Relaxed surfaces of Ba3IrO5 (Immm)

Miller indices refer to the conventional cell with roughly a = 3.9 Å, b = 6.2 Å, c = 12.6 Å. A slab's termination, or an adsorbate's site, needn't be the most stable one. Unless it was free, the lattice is the bulk crystal's, which may come from another functional.

A (100) slab (15 Ba, 5 Ir and 25 O atoms, net moment 9 μB), relaxed in r2SCAN:
45
Lattice="6.1834 0 0 0 12.504 0 0 0 23.5613" pbc="T T F"
Ba 3.092 2.917 7.673
Ba 3.092 9.587 7.673
O 3.092 0 7.753
Ir 0 6.252 7.835
O 1.39 4.798 7.909
O 4.793 4.798 7.909
O 1.39 7.706 7.909
O 4.793 7.706 7.909
Ba 0 0 8.303
Ir 3.092 0 9.724
O 1.634 1.5 9.72
O 4.549 1.5 9.72
Ba 3.092 6.252 9.71
O 1.634 11.004 9.72
O 4.549 11.004 9.72
Ba 0 3.62 9.802
Ba 0 8.884 9.802
O 0 6.252 9.888
Ba 0 0 11.781
O 3.092 0 11.781
Ba 3.092 2.668 11.781
O 1.455 4.757 11.781
O 4.728 4.757 11.781
Ir 0 6.252 11.781
O 1.455 7.748 11.781
O 4.728 7.748 11.781
Ba 3.092 9.836 11.781
O 0 6.252 13.674
Ir 3.092 0 13.837
O 1.634 1.5 13.841
O 4.549 1.5 13.841
Ba 0 3.62 13.759
Ba 0 8.884 13.759
O 1.634 11.004 13.841
O 4.549 11.004 13.841
Ba 3.092 6.252 13.851
Ba 0 0 15.259
O 1.39 4.798 15.652
O 4.793 4.798 15.652
Ir 0 6.252 15.726
O 1.39 7.706 15.652
O 4.793 7.706 15.652
O 3.092 0 15.808
Ba 3.092 2.917 15.888
Ba 3.092 9.587 15.888

A (100) slab with H added as an adsorbate (15 Ba, 1 H, 5 Ir and 25 O atoms, net moment 8 μB), relaxed in r2SCAN with the first 27 atoms held:
46
Lattice="6.1834 0 0 0 12.504 0 0 0 23.5613" pbc="T T F"
Ba 3.092 2.917 6.423
Ba 3.092 9.587 6.423
O 3.092 0 6.503
Ir 0 6.252 6.585
O 1.39 4.798 6.659
O 4.793 4.798 6.659
O 1.39 7.706 6.659
O 4.793 7.706 6.659
Ba 0 0 7.053
Ir 3.092 0 8.474
O 1.634 1.5 8.47
O 4.549 1.5 8.47
Ba 3.092 6.252 8.46
O 1.634 11.004 8.47
O 4.549 11.004 8.47
Ba 0 3.62 8.552
O 0 6.252 8.638
Ba 0 8.884 8.552
Ba 0 0 10.531
O 3.092 0 10.531
Ba 3.092 2.668 10.531
O 1.455 4.757 10.531
O 4.728 4.757 10.531
Ir 0 6.252 10.531
O 1.455 7.748 10.531
O 4.728 7.748 10.531
Ba 3.092 9.836 10.531
O 0.003 6.252 12.407
Ba 0 3.617 12.512
Ba 0 8.887 12.512
Ir 3.093 0 12.572
O 1.632 1.487 12.572
O 4.553 1.486 12.57
Ba 3.09 6.252 12.612
O 1.632 11.017 12.572
O 4.553 11.018 12.57
Ba 0 0 14.004
O 1.405 4.792 14.364
O 4.776 4.791 14.359
O 1.405 7.712 14.364
O 4.776 7.713 14.359
O 3.096 0 14.521
Ir 6.183 6.252 14.483
Ba 3.092 2.978 14.668
Ba 3.092 9.526 14.668
H 6.179 6.252 16.053

A (100) slab with H added as an adsorbate (15 Ba, 1 H, 5 Ir and 25 O atoms, net moment 8 μB), relaxed in r2SCAN with the first 27 atoms held:
46
Lattice="6.1834 0 0 0 12.504 0 0 0 23.5613" pbc="T T F"
Ba 3.092 2.917 6.423
Ba 3.092 9.587 6.423
O 3.092 0 6.503
Ir 0 6.252 6.585
O 1.39 4.798 6.659
O 4.793 4.798 6.659
O 1.39 7.706 6.659
O 4.793 7.706 6.659
Ba 0 0 7.053
Ir 3.092 0 8.474
O 1.634 1.5 8.47
O 4.549 1.5 8.47
Ba 3.092 6.252 8.46
O 1.634 11.004 8.47
O 4.549 11.004 8.47
Ba 0 3.62 8.552
O 0 6.252 8.638
Ba 0 8.884 8.552
Ba 0 0 10.531
O 3.092 0 10.531
Ba 3.092 2.668 10.531
O 1.455 4.757 10.531
O 4.728 4.757 10.531
Ir 0 6.252 10.531
O 1.455 7.748 10.531
O 4.728 7.748 10.531
Ba 3.092 9.836 10.531
Ba 3.122 6.267 12.222
O 5.867 6.24 12.466
Ba 0.071 8.839 12.539
Ir 3.123 0.006 12.623
O 1.655 1.54 12.641
O 4.594 1.544 12.638
Ba 0.023 3.71 12.576
O 1.674 10.989 12.623
O 4.603 10.994 12.605
Ba 0.095 12.483 14.01
O 1.929 7.772 14.148
O 1.759 4.887 14.237
Ba 3.154 2.592 14.562
Ir 0.564 6.382 14.568
Ba 3.262 9.807 14.598
O 3.074 12.499 14.682
O 5.45 7.718 14.822
O 5.205 4.837 14.875
H 4.504 5.408 15.214

A (100) slab (15 Ba, 5 Ir and 25 O atoms, net moment 9 μB), relaxed in r2SCAN with the first 27 atoms held:
45
Lattice="6.1834 0 0 0 12.504 0 0 0 23.5613" pbc="T T F"
Ba 3.092 2.917 6.423
Ba 3.092 9.587 6.423
O 3.092 0 6.503
Ir 0 6.252 6.585
O 1.39 4.798 6.659
O 4.793 4.798 6.659
O 1.39 7.706 6.659
O 4.793 7.706 6.659
Ba 0 0 7.053
Ir 3.092 0 8.474
O 1.634 1.5 8.47
O 4.549 1.5 8.47
Ba 3.092 6.252 8.46
O 1.634 11.004 8.47
O 4.549 11.004 8.47
Ba 0 3.62 8.552
O 0 6.252 8.638
Ba 0 8.884 8.552
Ba 0 0 10.531
O 3.092 0 10.531
Ba 3.092 2.668 10.531
O 1.455 4.757 10.531
O 4.728 4.757 10.531
Ir 0 6.252 10.531
O 1.455 7.748 10.531
O 4.728 7.748 10.531
Ba 3.092 9.836 10.531
Ba 3.164 6.252 12.362
O 5.912 6.252 12.376
Ir 3.22 0 12.627
O 4.674 1.527 12.579
Ba 0.106 3.703 12.612
Ba 0.106 8.802 12.611
O 4.673 10.976 12.579
O 1.781 1.549 12.712
O 1.781 10.955 12.711
Ba 0.138 -0.001 14.016
O 1.807 4.854 14.287
O 1.806 7.652 14.288
O 3.331 -0.001 14.631
Ba 3.308 2.804 14.643
Ba 3.31 9.695 14.644
O 5.37 4.842 14.826
Ir 0.47 6.253 14.776
O 5.368 7.664 14.825

A (100) slab with CH3 added as an adsorbate (15 Ba, 1 C, 3 H, 5 Ir and 25 O atoms, net moment 8 μB), relaxed in r2SCAN with the first 27 atoms held:
49
Lattice="6.1834 0 0 0 12.504 0 0 0 23.5613" pbc="T T F"
Ba 3.092 2.917 6.423
Ba 3.092 9.587 6.423
O 3.092 0 6.503
Ir 0 6.252 6.585
O 1.39 4.798 6.659
O 4.793 4.798 6.659
O 1.39 7.706 6.659
O 4.793 7.706 6.659
Ba 0 0 7.053
Ir 3.092 0 8.474
O 1.634 1.5 8.47
O 4.549 1.5 8.47
Ba 3.092 6.252 8.46
O 1.634 11.004 8.47
O 4.549 11.004 8.47
Ba 0 3.62 8.552
O 0 6.252 8.638
Ba 0 8.884 8.552
Ba 0 0 10.531
O 3.092 0 10.531
Ba 3.092 2.668 10.531
O 1.455 4.757 10.531
O 4.728 4.757 10.531
Ir 0 6.252 10.531
O 1.455 7.748 10.531
O 4.728 7.748 10.531
Ba 3.092 9.836 10.531
O 0.007 6.252 12.41
Ba 6.18 3.616 12.51
Ba 6.181 8.891 12.509
Ir 3.092 0.001 12.571
O 1.631 1.489 12.571
O 4.552 1.488 12.572
Ba 3.084 6.253 12.601
O 1.63 11.018 12.571
O 4.552 11.019 12.572
Ba 0.005 0.001 14.006
O 1.397 4.801 14.367
O 4.77 4.798 14.355
O 1.401 7.718 14.36
O 4.773 7.713 14.353
O 3.091 0.003 14.52
Ir 6.18 6.257 14.463
Ba 3.091 2.975 14.666
Ba 3.091 9.537 14.667
C 6.152 6.275 16.499
H 0.741 5.605 16.892
H 5.17 5.956 16.863
H 0.172 7.288 16.864

A (100) slab (15 Ba, 5 Ir and 25 O atoms, net moment 9 μB), relaxed in r2SCAN with the first 27 atoms held:
45
Lattice="6.1834 0 0 0 12.504 0 0 0 23.5613" pbc="T T F"
Ba 3.092 2.917 6.423
Ba 3.092 9.587 6.423
O 3.092 0 6.503
Ir 0 6.252 6.585
O 1.39 4.798 6.659
O 4.793 4.798 6.659
O 1.39 7.706 6.659
O 4.793 7.706 6.659
Ba 0 0 7.053
Ir 3.092 0 8.474
O 1.634 1.5 8.47
O 4.549 1.5 8.47
Ba 3.092 6.252 8.46
O 1.634 11.004 8.47
O 4.549 11.004 8.47
Ba 0 3.62 8.552
O 0 6.252 8.638
Ba 0 8.884 8.552
Ba 0 0 10.531
O 3.092 0 10.531
Ba 3.092 2.668 10.531
O 1.455 4.757 10.531
O 4.728 4.757 10.531
Ir 0 6.252 10.531
O 1.455 7.748 10.531
O 4.728 7.748 10.531
Ba 3.092 9.836 10.531
O 6.152 6.254 12.429
Ba 6.181 3.628 12.513
Ba 0.02 8.877 12.515
Ir 3.102 0 12.595
O 1.648 1.508 12.607
O 4.561 1.503 12.595
Ba 3.116 6.252 12.594
O 1.644 10.999 12.608
O 4.557 10.997 12.594
Ba 0.009 0.002 14.011
O 4.769 4.744 14.392
O 1.375 4.874 14.433
O 1.461 7.756 14.371
Ir 0.023 6.255 14.508
O 4.859 7.638 14.468
O 3.114 0 14.579
Ba 3.128 2.877 14.628
Ba 3.088 9.636 14.627
